Relaxed structures from a DFT study of Zr on Si's site at the coherent twin boundary on (111) in SiC (F-43m)

They can include metastable forms and reference structures, such as a clean host or a free molecule. Learned potentials proposed many of the starting structures, and made any amorphous part.

A guest at one site (C168Si167Zr), relaxed in r2SCAN:
336
Lattice="9.2414 -5.3355 0 0 10.671 0 0 0 35.2273" pbc="T T T"
C 4.613 -2.662 1.861
C 7.7 -2.668 1.866
C 0 0.001 1.869
C 3.08 0.002 1.866
C 6.161 0.001 1.872
C 1.542 2.667 1.866
C 4.629 2.673 1.861
C 7.703 2.668 1.866
C 0 5.327 1.861
C 3.081 5.336 1.872
C 6.161 5.338 1.866
C 1.539 8.003 1.866
Si 6.151 -3.55 2.482
Si 1.54 -0.889 2.495
Si 4.618 -0.886 2.496
Si 7.701 -0.892 2.496
Si 0 1.779 2.495
Si 3.091 1.785 2.482
Si 6.165 1.781 2.496
Si 1.541 4.443 2.496
Si 4.624 4.449 2.496
Si 7.701 4.447 2.495
Si 0 7.102 2.482
Si 3.077 7.116 2.496
C 6.138 -3.543 4.355
C 1.539 -0.888 4.386
C 4.615 -0.883 4.386
C 7.7 -0.896 4.386
C 0 1.777 4.386
C 3.104 1.793 4.355
C 6.168 1.781 4.386
C 1.542 4.439 4.386
C 7.703 4.448 4.386
C 4.626 4.452 4.386
C 0 7.088 4.355
C 3.073 7.117 4.386
Si 7.669 -4.427 4.983
Si 3.077 -1.776 5.017
Si 6.152 -1.774 5.012
Si 1.573 0.909 4.983
Si 4.629 0.896 5.012
Si 7.702 0.88 5.012
Si 0 3.554 5.017
Si 3.09 3.562 5.012
Si 6.165 3.56 5.017
Si 1.539 6.215 5.012
Si 4.612 6.232 5.012
Si 0 8.856 4.983
C 7.523 -4.343 6.831
C 1.719 0.993 6.831
C 0 8.687 6.831
C 3.072 -1.773 6.909
C 6.134 -1.753 6.904
C 4.655 0.901 6.904
C 7.693 0.855 6.904
C 0 3.548 6.909
C 3.107 3.582 6.904
C 6.169 3.563 6.909
C 1.548 6.19 6.904
C 4.586 6.236 6.904
Si 4.611 -2.662 7.54
Si 7.664 -2.636 7.534
Zr 0 0.001 7.543
Si 3.126 0.018 7.533
Si 6.161 0.001 7.541
Si 7.693 2.621 7.534
Si 1.578 2.699 7.533
Si 4.63 2.674 7.54
Si 0 5.326 7.54
Si 3.08 5.336 7.541
Si 6.116 5.353 7.534
Si 1.548 7.956 7.534
C 4.618 -2.666 9.436
C 7.696 -2.668 9.437
C 3.081 0.005 9.437
C 6.161 0.001 9.438
C 1.544 2.667 9.437
C 4.622 2.67 9.436
C 7.704 2.665 9.437
C 0 5.334 9.436
C 3.08 5.336 9.438
C 6.159 5.341 9.437
C 1.537 8.001 9.437
C 0 0.001 9.647
Si 7.683 -4.435 10.113
Si 3.079 -1.777 10.062
Si 6.157 -1.776 10.067
Si 1.558 0.9 10.113
Si 4.623 0.893 10.067
Si 7.702 0.886 10.067
Si 0 3.556 10.062
Si 3.084 3.559 10.067
Si 6.162 3.559 10.062
Si 1.539 6.221 10.068
Si 4.617 6.228 10.067
Si 0 8.872 10.113
C 7.684 -4.436 11.99
C 3.078 -1.776 11.952
C 6.157 -1.777 11.956
C 1.557 0.9 11.99
C 4.623 0.893 11.956
C 7.702 0.887 11.956
C 0 3.555 11.952
C 3.084 3.558 11.956
C 6.163 3.559 11.952
C 1.539 6.222 11.956
C 4.618 6.228 11.956
C 0 8.874 11.99
Si 6.15 -3.55 12.6
Si 1.542 -0.89 12.595
Si 4.618 -0.886 12.583
Si 7.7 -0.891 12.583
Si 0 1.781 12.595
Si 3.09 1.785 12.6
Si 6.163 1.78 12.583
Si 1.541 4.444 12.583
Si 4.622 4.449 12.583
Si 7.699 4.446 12.595
Si 0 7.103 12.6
Si 3.077 7.115 12.583
C 6.154 -3.553 14.483
C 1.541 -0.889 14.479
C 4.619 -0.888 14.471
C 7.7 -0.89 14.471
C -0.001 1.78 14.479
C 3.086 1.783 14.483
C 6.162 1.78 14.471
C 1.54 4.445 14.471
C 4.622 4.448 14.471
C 7.699 4.446 14.479
C -0.001 7.107 14.483
C 3.078 7.115 14.471
Si 4.616 -2.665 15.104
Si 7.699 -2.667 15.103
Si -0.001 0.001 15.104
Si 3.081 0.002 15.103
Si 6.16 0.001 15.098
Si 1.542 2.669 15.103
Si 4.624 2.671 15.104
Si 7.701 2.667 15.103
Si -0.001 5.331 15.104
Si 3.08 5.336 15.098
Si 6.159 5.338 15.103
Si 1.539 8.002 15.103
C 4.618 -2.666 16.989
C 7.7 -2.667 16.989
C 0 0 16.989
C 3.081 0.001 16.989
C 6.16 0 16.985
C 1.54 2.669 16.989
C 4.623 2.67 16.989
C 7.701 2.668 16.989
C 0 5.333 16.989
C 3.08 5.336 16.985
C 6.16 5.336 16.989
C 1.54 8.003 16.989
Si 7.7 -4.446 17.615
Si 3.079 -1.777 17.616
Si 6.159 -1.778 17.614
Si 1.54 0.89 17.615
Si 4.621 0.89 17.614
Si 7.701 0.889 17.614
Si 0 3.556 17.616
Si 3.081 3.558 17.614
Si 6.161 3.558 17.616
Si 1.54 6.224 17.614
Si 4.619 6.226 17.614
Si 0 8.893 17.615
C 7.701 -4.446 19.501
C 3.08 -1.778 19.501
C 6.16 -1.778 19.5
C 1.54 0.89 19.501
C 4.621 0.89 19.5
C 7.701 0.889 19.5
C 0 3.557 19.501
C 3.081 3.558 19.5
C 6.161 3.558 19.501
C 1.54 6.225 19.5
C 4.62 6.225 19.5
C 0 8.893 19.501
Si 6.16 -3.556 20.127
Si 1.54 -0.889 20.128
Si 4.62 -0.889 20.127
Si 7.701 -0.889 20.127
Si 0 1.779 20.128
Si 3.08 1.779 20.127
Si 6.161 1.779 20.127
Si 1.54 4.446 20.127
Si 4.621 4.447 20.127
Si 7.701 4.447 20.128
Si 0 7.114 20.127
Si 3.08 7.114 20.127
C 6.161 -3.557 22.013
C 1.54 -0.889 22.013
C 4.621 -0.889 22.013
C 7.701 -0.889 22.013
C 0 1.779 22.013
C 3.08 1.779 22.013
C 6.161 1.779 22.013
C 1.54 4.446 22.013
C 4.621 4.447 22.013
C 7.701 4.447 22.013
C 0 7.114 22.013
C 3.08 7.114 22.013
Si 4.62 -2.667 22.639
Si 7.701 -2.668 22.639
Si 0 0 22.639
Si 3.08 0 22.639
Si 6.161 0 22.639
Si 1.54 2.668 22.639
Si 4.621 2.668 22.639
Si 7.701 2.668 22.639
Si 0 5.336 22.639
Si 3.08 5.336 22.639
Si 6.161 5.336 22.639
Si 1.54 8.004 22.639
C 4.621 -2.667 24.524
C 7.701 -2.667 24.524
C 0 0 24.524
C 3.081 0 24.524
C 6.161 0 24.524
C 1.54 2.668 24.524
C 4.621 2.668 24.524
C 7.701 2.668 24.524
C 0 5.336 24.524
C 3.081 5.336 24.524
C 6.161 5.336 24.524
C 1.54 8.003 24.524
Si 7.701 -4.446 25.155
Si 3.081 -1.778 25.155
Si 6.161 -1.778 25.155
Si 1.54 0.89 25.155
Si 4.621 0.89 25.155
Si 7.701 0.889 25.155
Si 0 3.557 25.155
Si 3.081 3.557 25.155
Si 6.161 3.557 25.155
Si 1.54 6.225 25.155
Si 4.621 6.225 25.155
Si 0 8.893 25.155
C 7.701 -4.446 27.046
C 3.081 -1.778 27.046
C 6.161 -1.778 27.046
C 1.541 0.89 27.046
C 4.621 0.89 27.046
C 7.701 0.889 27.046
C 0 3.557 27.046
C 3.081 3.557 27.046
C 6.161 3.557 27.046
C 1.54 6.225 27.046
C 4.621 6.225 27.046
C 0 8.893 27.046
Si 4.621 -2.667 27.671
Si 7.701 -2.667 27.671
Si 0 0 27.67
Si 3.081 0 27.671
Si 6.161 0 27.671
Si 1.541 2.668 27.671
Si 4.621 2.668 27.671
Si 7.702 2.668 27.671
Si 0 5.336 27.671
Si 3.081 5.336 27.671
Si 6.161 5.336 27.671
Si 1.541 8.004 27.671
C 4.621 -2.667 29.556
C 7.701 -2.667 29.556
C 0 0 29.555
C 3.081 0 29.556
C 6.161 0 29.556
C 1.541 2.668 29.556
C 4.621 2.668 29.556
C 7.702 2.668 29.556
C 0 5.336 29.556
C 3.081 5.336 29.556
C 6.161 5.336 29.556
C 1.541 8.004 29.556
Si 6.161 -3.557 30.183
Si 1.54 -0.889 30.182
Si 4.621 -0.889 30.183
Si 7.701 -0.889 30.183
Si 0 1.779 30.182
Si 3.081 1.779 30.183
Si 6.161 1.779 30.183
Si 1.541 4.447 30.183
Si 4.621 4.447 30.183
Si 7.702 4.447 30.182
Si 0 7.114 30.183
Si 3.081 7.114 30.183
C 6.161 -3.556 32.069
C 1.54 -0.889 32.068
C 4.621 -0.889 32.069
C 7.701 -0.889 32.069
C 0 1.778 32.068
C 3.081 1.779 32.069
C 6.162 1.779 32.069
C 1.541 4.447 32.069
C 4.621 4.447 32.069
C 7.702 4.447 32.068
C 0 7.114 32.069
C 3.081 7.114 32.069
Si 7.702 -4.446 32.695
Si 3.08 -1.778 32.694
Si 6.161 -1.778 32.696
Si 1.541 0.89 32.695
Si 4.621 0.89 32.696
Si 7.701 0.889 32.696
Si 0 3.556 32.694
Si 3.081 3.558 32.696
Si 6.162 3.558 32.694
Si 1.541 6.225 32.696
Si 4.621 6.225 32.696
Si 0 8.893 32.695
C 7.702 -4.446 34.581
C 3.079 -1.777 34.578
C 6.161 -1.778 34.582
C 1.54 0.89 34.581
C 4.622 0.89 34.582
C 7.702 0.889 34.582
C 0 3.555 34.578
C 3.082 3.558 34.582
C 6.163 3.559 34.578
C 1.541 6.225 34.582
C 4.62 6.226 34.582
C 0 8.893 34.581
Si 4.617 -2.665 35.205
Si 7.702 -2.667 35.207
Si 0 0.001 35.209
Si 3.081 0.001 35.207
Si 6.161 0.001 35.211
Si 1.54 2.668 35.207
Si 4.625 2.67 35.205
Si 7.702 2.669 35.207
Si 0 5.332 35.205
Si 3.081 5.336 35.211
Si 6.162 5.336 35.207
Si 1.54 8.004 35.207

A guest at one site (C168Si167Zr), relaxed in r2SCAN:
336
Lattice="9.2414 -5.3355 0 0 10.671 0 0 0 35.2273" pbc="T T T"
C 4.62 -2.667 1.869
C 7.703 -2.668 1.873
C 0.001 0.001 1.874
C 3.08 0.001 1.874
C 6.161 0.001 1.869
C 1.54 2.668 1.874
C 4.619 2.667 1.873
C 7.702 2.668 1.869
C 0 5.335 1.869
C 3.081 5.335 1.869
C 6.162 5.336 1.869
C 1.54 8.005 1.873
Si 6.16 -3.556 2.496
Si 1.54 -0.886 2.503
Si 4.621 -0.889 2.497
Si 7.7 -0.888 2.496
Si 0.002 1.778 2.503
Si 3.079 1.778 2.503
Si 6.162 1.78 2.496
Si 1.54 4.447 2.497
Si 4.622 4.447 2.496
Si 7.701 4.446 2.497
Si 0 7.113 2.496
Si 3.081 7.113 2.496
C 6.158 -3.554 4.38
C 1.54 -0.887 4.395
C 4.621 -0.889 4.383
C 7.698 -0.887 4.38
C 0.002 1.778 4.395
C 3.079 1.778 4.395
C 6.164 1.781 4.38
C 1.54 4.447 4.383
C 4.625 4.448 4.38
C 7.701 4.446 4.383
C 0.001 7.11 4.38
C 3.08 7.11 4.38
Si 6.16 -1.778 5.012
Si 9.236 -1.773 5.006
Si 1.54 0.89 5.037
Si 4.628 0.892 5.006
Si 7.701 0.89 5.01
Si 9.24 3.55 5.006
Si 3.086 3.562 5.006
Si 6.162 3.558 5.012
Si 1.54 6.224 5.012
Si 4.621 6.225 5.01
Si 7.694 6.227 5.006
Si 3.082 8.885 5.006
C 6.16 -1.778 6.901
C 9.229 -1.766 6.884
C 4.637 0.894 6.885
C 7.701 0.89 6.895
C 9.237 3.541 6.885
C 3.093 3.569 6.885
C 6.161 3.558 6.901
C 1.54 6.224 6.901
C 4.621 6.225 6.895
C 7.685 6.23 6.884
C 3.084 8.876 6.885
C 1.54 0.889 6.959
Si 7.701 -2.667 7.529
Si 3.129 -0.028 7.511
Si 6.17 -0.001 7.536
Si 9.238 0.009 7.536
Si 1.54 2.725 7.511
Si 4.621 2.668 7.529
Si 7.696 2.66 7.536
Si 3.084 5.344 7.536
Si 6.152 5.335 7.536
Si 9.192 5.307 7.511
Si 1.54 8.003 7.529
Si 4.626 7.996 7.536
C 7.709 -2.672 9.426
C 3.282 -0.116 9.352
C 6.199 -0.009 9.431
C 9.23 0.038 9.431
C 7.674 2.639 9.431
C 4.613 2.663 9.426
C 1.54 2.901 9.352
C 9.039 5.219 9.352
C 6.122 5.327 9.431
C 3.092 5.373 9.431
C 1.54 8.013 9.426
C 4.647 7.975 9.431
Zr 1.54 0.889 9.989
Si 6.168 -1.783 10.058
Si 9.226 -1.728 10.055
Si 4.671 0.878 10.054
Si 7.701 0.89 10.067
Si 9.206 3.519 10.054
Si 3.096 3.607 10.054
Si 6.153 3.553 10.058
Si 1.54 6.234 10.058
Si 4.621 6.225 10.067
Si 7.65 6.213 10.054
Si 3.116 8.855 10.055
C 7.698 -4.446 11.948
C 6.162 -1.779 11.948
C 9.24 -1.776 11.948
C 4.623 0.89 11.948
C 3.082 3.559 11.948
C 6.159 3.557 11.948
C 9.24 3.555 11.948
C 1.54 6.227 11.948
C 3.081 8.891 11.948
C 7.701 0.89 11.955
C 4.62 6.225 11.955
C 1.54 0.889 12.124
Si 6.159 -3.556 12.583
Si 9.231 -3.551 12.612
Si 4.621 -0.889 12.578
Si 7.699 -0.888 12.583
Si 3.09 1.785 12.612
Si 6.162 1.78 12.583
Si 1.54 4.448 12.578
Si 4.622 4.447 12.583
Si 7.7 4.446 12.578
Si 0 7.112 12.583
Si 3.08 7.112 12.583
Si 1.54 9.77 12.612
C 6.159 -3.555 14.471
C 9.226 -3.548 14.494
C 4.619 -0.888 14.467
C 7.698 -0.889 14.471
C 3.095 1.788 14.495
C 6.162 1.781 14.471
C 1.54 4.446 14.467
C 4.623 4.447 14.471
C 7.702 4.447 14.467
C 0.001 7.112 14.471
C 3.079 7.112 14.471
C 1.54 9.765 14.495
Si 9.24 -5.336 15.104
Si 4.618 -2.667 15.098
Si 7.693 -2.663 15.111
Si 3.081 0 15.104
Si 6.159 0.002 15.098
Si 9.24 -0.002 15.098
Si 1.54 2.669 15.104
Si 4.628 2.673 15.111
Si 7.703 2.668 15.098
Si 3.081 5.334 15.098
Si 6.162 5.337 15.098
Si 1.54 7.995 15.111
C 9.24 -5.336 16.99
C 4.619 -2.667 16.985
C 7.696 -2.664 16.994
C 3.081 0 16.99
C 6.159 0.001 16.985
C 1.54 2.669 16.99
C 4.625 2.671 16.994
C 7.702 2.669 16.985
C -0.001 5.335 16.985
C 3.08 5.335 16.985
C 6.161 5.337 16.985
C 1.54 7.998 16.994
Si 7.7 -4.445 17.616
Si 6.157 -1.776 17.617
Si 9.239 -1.778 17.616
Si 1.54 0.89 17.615
Si 4.621 0.891 17.616
Si 7.701 0.89 17.612
Si 3.081 3.558 17.616
Si 6.163 3.559 17.617
Si 1.54 6.222 17.617
Si 4.62 6.225 17.612
Si 0 8.892 17.616
Si 3.079 8.892 17.616
C 7.7 -4.446 19.502
C 3.08 -1.778 19.502
C 6.158 -1.777 19.503
C 9.24 -1.778 19.502
C 1.54 0.89 19.502
C 4.62 0.89 19.502
C 7.701 0.89 19.499
C 3.08 3.558 19.502
C 6.162 3.559 19.503
C 1.54 6.223 19.502
C 4.62 6.225 19.499
C -0.001 8.893 19.502
Si 6.16 -3.556 20.128
Si 1.54 -0.889 20.128
Si 4.619 -0.888 20.129
Si 7.7 -0.889 20.128
Si -0.001 1.779 20.128
Si 3.08 1.779 20.128
Si 6.161 1.779 20.128
Si 1.54 4.446 20.129
Si 4.621 4.447 20.128
Si 7.701 4.447 20.129
Si -0.001 7.114 20.128
Si 3.08 7.114 20.128
C 6.16 -3.556 22.014
C 1.54 -0.889 22.015
C 4.62 -0.889 22.015
C 7.7 -0.889 22.014
C -0.001 1.779 22.015
C 3.08 1.779 22.015
C 6.161 1.779 22.014
C 1.54 4.446 22.015
C 4.62 4.447 22.014
C 7.701 4.447 22.015
C -0.001 7.114 22.014
C 3.08 7.114 22.014
Si 4.62 -2.667 22.641
Si 7.7 -2.667 22.64
Si 0 0.001 22.641
Si 3.08 0.001 22.641
Si 6.16 0.001 22.641
Si 1.54 2.668 22.641
Si 4.62 2.668 22.64
Si 7.701 2.668 22.641
Si -0.001 5.336 22.641
Si 3.08 5.336 22.641
Si 6.161 5.336 22.641
Si 1.54 8.004 22.64
C 4.62 -2.667 24.526
C 7.701 -2.667 24.526
C 0 0.001 24.527
C 3.08 0.001 24.527
C 6.161 0.001 24.526
C 1.54 2.668 24.527
C 4.62 2.668 24.526
C 7.701 2.668 24.526
C 0 5.336 24.526
C 3.08 5.336 24.526
C 6.161 5.336 24.526
C 1.54 8.004 24.526
Si 7.701 -4.446 25.158
Si 3.08 -1.778 25.158
Si 6.16 -1.778 25.158
Si 1.54 0.89 25.158
Si 4.62 0.89 25.158
Si 7.701 0.89 25.158
Si 0 3.557 25.158
Si 3.08 3.557 25.158
Si 6.161 3.557 25.158
Si 1.54 6.225 25.158
Si 4.62 6.225 25.158
Si 0 8.893 25.158
C 7.701 -4.446 27.049
C 3.08 -1.778 27.049
C 6.161 -1.778 27.049
C 1.54 0.89 27.049
C 4.621 0.89 27.049
C 7.701 0.89 27.049
C 0 3.557 27.049
C 3.08 3.557 27.049
C 6.161 3.557 27.049
C 1.54 6.225 27.049
C 4.621 6.225 27.049
C 0 8.893 27.049
Si 4.621 -2.667 27.674
Si 7.701 -2.667 27.674
Si 0 0 27.674
Si 3.08 0 27.674
Si 6.161 0 27.674
Si 1.54 2.668 27.674
Si 4.621 2.668 27.674
Si 7.701 2.668 27.674
Si 0 5.336 27.674
Si 3.08 5.336 27.674
Si 6.161 5.336 27.674
Si 1.54 8.004 27.674
C 4.621 -2.667 29.56
C 7.701 -2.667 29.56
C 0 0 29.56
C 3.081 0 29.56
C 6.161 0 29.56
C 1.54 2.668 29.56
C 4.621 2.668 29.56
C 7.701 2.668 29.56
C 0 5.336 29.56
C 3.08 5.336 29.56
C 6.161 5.336 29.56
C 1.54 8.004 29.56
Si 6.161 -3.557 30.187
Si 1.54 -0.889 30.187
Si 4.621 -0.889 30.187
Si 7.701 -0.889 30.187
Si 0 1.779 30.187
Si 3.08 1.779 30.187
Si 6.161 1.779 30.187
Si 1.54 4.447 30.187
Si 4.621 4.447 30.187
Si 7.701 4.447 30.187
Si 0 7.115 30.187
Si 3.08 7.115 30.187
C 6.161 -3.557 32.073
C 1.54 -0.889 32.073
C 4.621 -0.889 32.073
C 7.701 -0.889 32.073
C 0 1.779 32.073
C 3.08 1.779 32.073
C 6.161 1.779 32.073
C 1.54 4.447 32.073
C 4.621 4.447 32.073
C 7.701 4.447 32.073
C 0 7.115 32.073
C 3.081 7.115 32.073
Si 7.702 -4.446 32.7
Si 3.08 -1.778 32.7
Si 6.161 -1.778 32.7
Si 1.54 0.89 32.7
Si 4.621 0.89 32.7
Si 7.701 0.89 32.699
Si 0 3.557 32.7
Si 3.08 3.557 32.7
Si 6.161 3.557 32.7
Si 1.54 6.226 32.7
Si 4.621 6.225 32.699
Si 0 8.893 32.7
C 7.702 -4.446 34.586
C 3.081 -1.778 34.586
C 6.162 -1.779 34.586
C 1.54 0.89 34.587
C 4.62 0.889 34.586
C 7.701 0.89 34.585
C 0.001 3.557 34.586
C 3.08 3.557 34.586
C 6.16 3.557 34.586
C 1.54 6.226 34.586
C 4.621 6.225 34.585
C 0 8.893 34.586
Si 4.621 -2.667 35.211
Si 7.702 -2.668 35.213
Si 0.001 0.001 35.214
Si 3.08 0.001 35.214
Si 6.161 0 35.211
Si 1.54 2.668 35.214
Si 4.62 2.668 35.213
Si 7.702 2.668 35.211
Si 0 5.336 35.211
Si 3.081 5.336 35.211
Si 6.161 5.336 35.211
Si 1.54 8.005 35.213
